Relaxed crystal structures

Nb2Ru3Ge2 (R3m), relaxed in r2SCAN:
{"group": "R3m", "cell": {"a": 4.29, "c": 20.887}, "sites": [["Nb", "3a", 0, 0, 0], ["Ru", "3a", 0, 0, 0.1286], ["Ge", "3a", 0, 0, 0.2513], ["Ru", "3a", 0, 0, 0.3815], ["Nb", "3a", 0, 0, 0.5101], ["Ru", "3a", 0, 0, 0.6325], ["Ge", "3a", 0, 0, 0.7628]]}

Nb4C3Bi2 (P-3m1), relaxed in r2SCAN:
{"group": "P-3m1", "cell": {"a": 3.227, "c": 16.619}, "sites": [["C", "1a", 0, 0, 0], ["Nb", "2d", "1/3", "2/3", 0.0794], ["C", "2d", "2/3", "1/3", 0.1556], ["Nb", "2c", 0, 0, 0.2237], ["Bi", "2d", "1/3", "2/3", 0.3749]]}

Nb4Pb2C3 (P-3m1), relaxed in r2SCAN:
{"group": "P-3m1", "cell": {"a": 3.194, "c": 16.81}, "sites": [["C", "1a", 0, 0, 0], ["Nb", "2d", "1/3", "2/3", 0.079], ["C", "2d", "2/3", "1/3", 0.1557], ["Nb", "2c", 0, 0, 0.2241], ["Pb", "2d", "1/3", "2/3", 0.3805]]}

Nb4Sn2C3 (P-3m1), relaxed in r2SCAN:
{"group": "P-3m1", "cell": {"a": 3.172, "c": 16.363}, "sites": [["C", "1a", 0, 0, 0], ["Nb", "2d", "1/3", "2/3", 0.0814], ["C", "2d", "2/3", "1/3", 0.1602], ["Nb", "2c", 0, 0, 0.2311], ["Sn", "2d", "1/3", "2/3", 0.3857]]}

Nb4Pb2C3 (R-3m), relaxed in r2SCAN:
{"group": "R-3m", "cell": {"a": 3.194, "c": 50.537}, "sites": [["C", "3a", 0, 0, 0], ["Nb", "6c", 0, 0, 0.3596], ["C", "6c", 0, 0, 0.7185], ["Nb", "6c", 0, 0, 0.0745], ["Pb", "6c", 0, 0, 0.4599]]}

Hf2Nb3Sn2C4 (P-3m1), relaxed in r2SCAN:
{"group": "P-3m1", "cell": {"a": 3.212, "c": 18.541}, "sites": [["Nb", "1a", 0, 0, 0], ["C", "2d", "1/3", "2/3", 0.0685], ["Hf", "2d", "2/3", "1/3", 0.1424], ["C", "2c", 0, 0, 0.217], ["Nb", "2d", "1/3", "2/3", 0.2801], ["Sn", "2d", "2/3", "1/3", 0.4121]]}

NaHf4Nb6Sn4C8 (P2/m), relaxed in r2SCAN:
{"group": "P2/m", "cell": {"a": 5.561, "b": 3.218, "c": 20.66, "beta": 89.54}, "sites": [["Nb", "1a", 0, 0, 0], ["Nb", "1e", 0.5, 0.5, 0], ["C", "2m", 0.3316, 0, 0.0616], ["C", "2n", 0.8315, 0.5, 0.0616], ["Hf", "2m", 0.6629, 0, 0.1277], ["Hf", "2n", 0.1631, 0.5, 0.1277], ["C", "2m", -0.0056, 0, 0.1948], ["C", "2n", 0.4944, 0.5, 0.1948], ["Nb", "2m", 0.3261, 0, 0.2515], ["Nb", "2n", 0.8263, 0.5, 0.2512], ["Sn", "2m", 0.655, 0, 0.37], ["Sn", "2n", 0.1572, 0.5, 0.3686], ["Na", "1c", 0, 0, 0.5]]}

MgHf4Nb6Sn4C8 (P2/m), relaxed in r2SCAN:
{"group": "P2/m", "cell": {"a": 5.566, "b": 3.219, "c": 19.845, "beta": 90.26}, "sites": [["Nb", "1a", 0, 0, 0], ["Nb", "1e", 0.5, 0.5, 0], ["C", "2m", 0.3344, 0, 0.064], ["C", "2n", 0.8345, 0.5, 0.064], ["Hf", "2m", 0.6687, 0, 0.1332], ["Hf", "2n", 0.1692, 0.5, 0.1333], ["C", "2m", 0.0039, 0, 0.2026], ["C", "2n", 0.503, 0.5, 0.2023], ["Nb", "2m", 0.3388, 0, 0.2624], ["Nb", "2n", 0.8366, 0.5, 0.2619], ["Sn", "2m", 0.6715, 0, 0.3824], ["Sn", "2n", 0.1714, 0.5, 0.3809], ["Mg", "1c", 0, 0, 0.5]]}

MgHf4Nb6Pb4C8 (P2/m), relaxed in r2SCAN:
{"group": "P2/m", "cell": {"a": 5.605, "b": 3.239, "c": 20.03, "beta": 90.2}, "sites": [["Nb", "1a", 0, 0, 0], ["Nb", "1e", 0.5, 0.5, 0], ["C", "2m", 0.3341, 0, 0.0632], ["C", "2n", 0.8343, 0.5, 0.0632], ["Hf", "2m", 0.6684, 0, 0.1314], ["Hf", "2n", 0.1685, 0.5, 0.1315], ["C", "2m", 0.0032, 0, 0.2002], ["C", "2n", 0.5021, 0.5, 0.1998], ["Nb", "2m", 0.3382, 0, 0.2583], ["Nb", "2n", 0.8352, 0.5, 0.2581], ["Pb", "2m", 0.6676, 0, 0.3824], ["Pb", "2n", 0.1695, 0.5, 0.3798], ["Mg", "1c", 0, 0, 0.5]]}

CaHf4Nb6Sn4C8 (P2/m), relaxed in r2SCAN:
{"group": "P2/m", "cell": {"a": 5.558, "b": 3.235, "c": 20.401, "beta": 89.5}, "sites": [["Nb", "1a", 0, 0, 0], ["Nb", "1e", 0.5, 0.5, 0], ["C", "2m", 0.3315, 0, 0.0623], ["C", "2n", 0.8315, 0.5, 0.0622], ["Hf", "2m", 0.6627, 0, 0.1294], ["Hf", "2n", 0.1632, 0.5, 0.1296], ["C", "2m", -0.0056, 0, 0.1968], ["C", "2n", 0.4941, 0.5, 0.1967], ["Nb", "2m", 0.3269, 0, 0.2552], ["Nb", "2n", 0.8256, 0.5, 0.2543], ["Sn", "2m", 0.6553, 0, 0.3723], ["Sn", "2n", 0.1564, 0.5, 0.3696], ["Ca", "1c", 0, 0, 0.5]]}

Hf4Nb6InSn4C8 (P2/m), relaxed in r2SCAN:
{"group": "P2/m", "cell": {"a": 5.58, "b": 3.212, "c": 20.193, "beta": 91.66}, "sites": [["Nb", "1a", 0, 0, 0], ["Nb", "1e", 0.5, 0.5, 0], ["C", "2m", 0.3398, 0, 0.0628], ["C", "2n", 0.8401, 0.5, 0.063], ["Hf", "2m", 0.6809, 0, 0.131], ["Hf", "2n", 0.1799, 0.5, 0.1309], ["C", "2m", 0.0209, 0, 0.1992], ["C", "2n", 0.5207, 0.5, 0.1986], ["Nb", "2m", 0.3608, 0, 0.2565], ["Nb", "2n", 0.8595, 0.5, 0.2585], ["Sn", "2m", 0.6946, 0, 0.3757], ["Sn", "2n", 0.2075, 0.5, 0.3746], ["In", "1c", 0, 0, 0.5]]}

Hf4Nb6CdSn4C8 (P2/m), relaxed in r2SCAN:
{"group": "P2/m", "cell": {"a": 5.568, "b": 3.218, "c": 19.933, "beta": 90.66}, "sites": [["Nb", "1a", 0, 0, 0], ["Nb", "1e", 0.5, 0.5, 0], ["C", "2m", 0.336, 0, 0.0637], ["C", "2n", 0.8361, 0.5, 0.0638], ["Hf", "2m", 0.6723, 0, 0.1326], ["Hf", "2n", 0.1721, 0.5, 0.1327], ["C", "2m", 0.0087, 0, 0.2018], ["C", "2n", 0.5081, 0.5, 0.2013], ["Nb", "2m", 0.3449, 0, 0.2606], ["Nb", "2n", 0.843, 0.5, 0.2613], ["Sn", "2m", 0.679, 0, 0.3809], ["Sn", "2n", 0.1846, 0.5, 0.3794], ["Cd", "1c", 0, 0, 0.5]]}

MgHf4Nb6Sn4C8 (R-3m), relaxed in r2SCAN:
{"group": "R-3m", "cell": {"a": 3.234, "c": 113.057}, "sites": [["Mg", "3a", 0, 0, 0], ["Sn", "6c", 0, 0, 0.6878], ["Nb", "6c", 0, 0, 0.375], ["C", "6c", 0, 0, 0.0521], ["Hf", "6c", 0, 0, 0.7308], ["C", "6c", 0, 0, 0.4096], ["Nb", "6c", 0, 0, 0.0874], ["C", "6c", 0, 0, 0.7653], ["Hf", "6c", 0, 0, 0.444], ["C", "6c", 0, 0, 0.1228], ["Nb", "6c", 0, 0, 0.7999], ["Sn", "6c", 0, 0, 0.487]]}
